Relaxed surfaces of Li2TeO4 (P4122)

Miller indices refer to the conventional cell with roughly a = 6.0 Å, c = 8.3 Å. A slab's termination, or an adsorbate's site, needn't be the most stable one. Unless it was free, the lattice is the bulk crystal's, which may come from another functional.

A (100) slab with H added as an adsorbate (1 H, 16 Li, 32 O and 8 Te atoms, net moment 1 μB), relaxed in r2SCAN with the first 39 atoms held:
57
Lattice="6.0363 0 0 0 8.3065 0 0 0 26.3325" pbc="T T F"
O 1.569 6.034 6.046
O 4.464 6.27 6.046
Li 5.932 5.007 6.134
Li 0.1 7.299 6.133
Te 3.016 6.152 7.193
O 0.256 0.209 7.466
O 5.778 3.791 7.467
O 3.078 4.205 7.541
O 2.955 8.1 7.54
Li 4.582 0.78 7.81
Li 1.452 3.215 7.802
O 4.349 5.995 8.753
O 1.683 6.312 8.752
Te 4.609 4.077 8.864
Te 1.425 8.23 8.863
O 1.684 1.87 9.074
O 4.351 2.131 9.075
O 5.852 4.122 10.236
O 0.182 8.185 10.235
O 2.922 0.059 10.262
O 3.113 3.942 10.264
Li 1.47 5.156 10.4
Li 4.565 7.148 10.401
Te 3.017 2 10.585
Li 6.035 1.998 10.638
O 1.602 2.022 11.768
O 4.432 1.977 11.768
Li 4.839 4.076 11.916
Li 1.197 8.229 11.916
O 1.604 6.131 12.065
O 4.434 6.175 12.065
Li 0.001 6.151 13.195
Te 3.019 6.153 13.248
Li 4.566 1.003 13.433
Li 1.472 2.995 13.432
O 5.855 4.032 13.598
O 3.114 4.212 13.57
O 2.924 8.095 13.569
O 0.184 8.275 13.597
O 4.384 6.039 14.742
O 1.681 6.283 14.755
Te 4.632 4.106 14.983
Te 1.423 8.231 14.974
O 1.607 1.836 15.078
O 4.365 2.171 15.12
Li 1.488 4.929 16.01
Li 4.601 7.388 15.984
O 2.967 0.012 16.269
O 3.15 4.047 16.31
O 5.832 4.327 16.374
O 0.26 7.967 16.39
Te 3.07 2.004 16.646
Li 6.035 0.841 17.756
Li 5.768 3.243 17.843
O 4.453 1.872 17.914
O 1.277 2.176 18.256
H 1.805 2.165 19.059

A (100) slab with H added as an adsorbate (1 H, 16 Li, 32 O and 8 Te atoms, net moment 1 μB), relaxed in r2SCAN with the first 39 atoms held:
57
Lattice="6.0363 0 0 0 8.3065 0 0 0 26.3325" pbc="T T F"
O 1.569 6.034 6.046
O 4.464 6.27 6.046
Li 5.932 5.007 6.134
Li 0.1 7.299 6.133
Te 3.016 6.152 7.193
O 0.256 0.209 7.466
O 5.778 3.791 7.467
O 3.078 4.205 7.541
O 2.955 8.1 7.54
Li 4.582 0.78 7.81
Li 1.452 3.215 7.802
O 4.349 5.995 8.753
O 1.683 6.312 8.752
Te 4.609 4.077 8.864
Te 1.425 8.23 8.863
O 1.684 1.87 9.074
O 4.351 2.131 9.075
O 5.852 4.122 10.236
O 0.182 8.185 10.235
O 2.922 0.059 10.262
O 3.113 3.942 10.264
Li 1.47 5.156 10.4
Li 4.565 7.148 10.401
Te 3.017 2 10.585
Li 6.035 1.998 10.638
O 1.602 2.022 11.768
O 4.432 1.977 11.768
Li 4.839 4.076 11.916
Li 1.197 8.229 11.916
O 1.604 6.131 12.065
O 4.434 6.175 12.065
Li 0.001 6.151 13.195
Te 3.019 6.153 13.248
Li 4.566 1.003 13.433
Li 1.472 2.995 13.432
O 5.855 4.032 13.598
O 3.114 4.212 13.57
O 2.924 8.095 13.569
O 0.184 8.275 13.597
O 4.337 6.074 14.739
O 1.669 6.276 14.754
Te 4.586 4.05 14.968
Te 1.413 8.219 14.984
O 1.598 1.831 15.123
O 4.243 2.068 15.107
Li 4.559 7.726 15.587
O 2.903 0.032 16.319
Li 1.581 5.137 16.251
O 0.197 7.894 16.341
O 2.968 3.904 16.41
Te 2.941 1.993 16.696
O 5.93 4.685 16.871
H 5.474 5.507 17.083
Li 6.032 0.808 17.676
O 4.419 1.884 17.811
O 1.491 2.022 17.848
Li 5.932 3.136 17.887

A (100) slab (16 Li, 32 O and 8 Te atoms), relaxed in r2SCAN with the first 39 atoms held:
56
Lattice="6.0363 0 0 0 8.3065 0 0 0 26.3325" pbc="T T F"
O 1.569 6.034 6.046
O 4.464 6.27 6.046
Li 5.932 5.007 6.134
Li 0.1 7.299 6.133
Te 3.016 6.152 7.193
O 0.256 0.209 7.466
O 5.778 3.791 7.467
O 3.078 4.205 7.541
O 2.955 8.1 7.54
Li 4.582 0.78 7.81
Li 1.452 3.215 7.802
O 4.349 5.995 8.753
O 1.683 6.312 8.752
Te 4.609 4.077 8.864
Te 1.425 8.23 8.863
O 1.684 1.87 9.074
O 4.351 2.131 9.075
O 5.852 4.122 10.236
O 0.182 8.185 10.235
O 2.922 0.059 10.262
O 3.113 3.942 10.264
Li 1.47 5.156 10.4
Li 4.565 7.148 10.401
Te 3.017 2 10.585
Li 6.035 1.998 10.638
O 1.602 2.022 11.768
O 4.432 1.977 11.768
Li 4.839 4.076 11.916
Li 1.197 8.229 11.916
O 1.604 6.131 12.065
O 4.434 6.175 12.065
Li 0.001 6.151 13.195
Te 3.019 6.153 13.248
Li 4.566 1.003 13.433
Li 1.472 2.995 13.432
O 5.855 4.032 13.598
O 3.114 4.212 13.57
O 2.924 8.095 13.569
O 0.184 8.275 13.597
O 4.355 6.024 14.757
O 1.686 6.284 14.758
Te 4.612 4.078 14.97
Te 1.427 8.23 14.969
O 1.683 1.842 15.083
O 4.349 2.159 15.079
Li 1.456 4.938 16.03
Li 4.585 7.374 16.027
O 2.959 0.054 16.291
O 3.081 3.949 16.292
O 5.781 4.362 16.366
O 0.26 7.941 16.367
Te 3.019 2.002 16.641
Li 0.103 0.858 17.692
Li 5.934 3.153 17.704
O 4.468 1.884 17.785
O 1.574 2.121 17.79

A (100) slab (16 Li, 32 O and 8 Te atoms), relaxed in HSE06+D4 with the first 39 atoms held:
56
Lattice="6.0363 0 0 0 8.3065 0 0 0 26.3325" pbc="T T F"
O 1.569 6.034 6.046
O 4.464 6.27 6.046
Li 5.932 5.007 6.134
Li 0.1 7.299 6.133
Te 3.016 6.152 7.193
O 0.256 0.209 7.466
O 5.778 3.791 7.467
O 3.078 4.205 7.541
O 2.955 8.1 7.54
Li 4.582 0.78 7.81
Li 1.452 3.215 7.802
O 4.349 5.995 8.753
O 1.683 6.312 8.752
Te 4.609 4.077 8.864
Te 1.425 8.23 8.863
O 1.684 1.87 9.074
O 4.351 2.131 9.075
O 5.852 4.122 10.236
O 0.182 8.185 10.235
O 2.922 0.059 10.262
O 3.113 3.942 10.264
Li 1.47 5.156 10.4
Li 4.565 7.148 10.401
Te 3.017 2 10.585
Li 6.035 1.998 10.638
O 1.602 2.022 11.768
O 4.432 1.977 11.768
Li 4.839 4.076 11.916
Li 1.197 8.229 11.916
O 1.604 6.131 12.065
O 4.434 6.175 12.065
Li 0.001 6.151 13.195
Te 3.019 6.153 13.248
Li 4.566 1.003 13.433
Li 1.472 2.995 13.432
O 5.855 4.032 13.598
O 3.114 4.212 13.57
O 2.924 8.095 13.569
O 0.184 8.275 13.597
O 4.342 6.015 14.742
O 1.697 6.291 14.742
Te 4.601 4.077 14.947
Te 1.437 8.229 14.947
O 1.698 1.83 15.048
O 4.342 2.169 15.048
Li 1.442 4.915 15.978
Li 4.594 7.386 15.984
O 2.96 0.062 16.25
O 3.077 3.936 16.25
O 5.771 4.357 16.334
O 0.266 7.948 16.332
Te 3.02 1.999 16.589
Li 0.106 0.865 17.641
Li 5.933 3.133 17.642
O 4.464 1.881 17.727
O 1.575 2.117 17.727

A (100) slab with H added as an adsorbate (1 H, 16 Li, 32 O and 8 Te atoms, net moment 1 μB), relaxed in HSE06+D4 with the first 39 atoms held:
57
Lattice="6.0363 0 0 0 8.3065 0 0 0 26.3325" pbc="T T F"
O 1.569 6.034 6.046
O 4.464 6.27 6.046
Li 5.932 5.007 6.134
Li 0.1 7.299 6.133
Te 3.016 6.152 7.193
O 0.256 0.209 7.466
O 5.778 3.791 7.467
O 3.078 4.205 7.541
O 2.955 8.1 7.54
Li 4.582 0.78 7.81
Li 1.452 3.215 7.802
O 4.349 5.995 8.753
O 1.683 6.312 8.752
Te 4.609 4.077 8.864
Te 1.425 8.23 8.863
O 1.684 1.87 9.074
O 4.351 2.131 9.075
O 5.852 4.122 10.236
O 0.182 8.185 10.235
O 2.922 0.059 10.262
O 3.113 3.942 10.264
Li 1.47 5.156 10.4
Li 4.565 7.148 10.401
Te 3.017 2 10.585
Li 6.035 1.998 10.638
O 1.602 2.022 11.768
O 4.432 1.977 11.768
Li 4.839 4.076 11.916
Li 1.197 8.229 11.916
O 1.604 6.131 12.065
O 4.434 6.175 12.065
Li 0.001 6.151 13.195
Te 3.019 6.153 13.248
Li 4.566 1.003 13.433
Li 1.472 2.995 13.432
O 5.855 4.032 13.598
O 3.114 4.212 13.57
O 2.924 8.095 13.569
O 0.184 8.275 13.597
O 4.371 6.033 14.725
O 1.694 6.29 14.739
Te 4.621 4.109 14.96
Te 1.433 8.23 14.952
O 1.619 1.823 15.053
O 4.358 2.182 15.086
Li 4.609 7.397 15.946
Li 1.476 4.921 15.972
O 2.968 0.022 16.23
O 3.145 4.036 16.265
O 5.818 4.336 16.342
O 0.268 7.967 16.356
Te 3.074 2.003 16.594
Li 0 0.847 17.697
O 4.46 1.873 17.85
Li 5.773 3.23 17.779
O 1.289 2.171 18.179
H 1.794 2.161 18.993
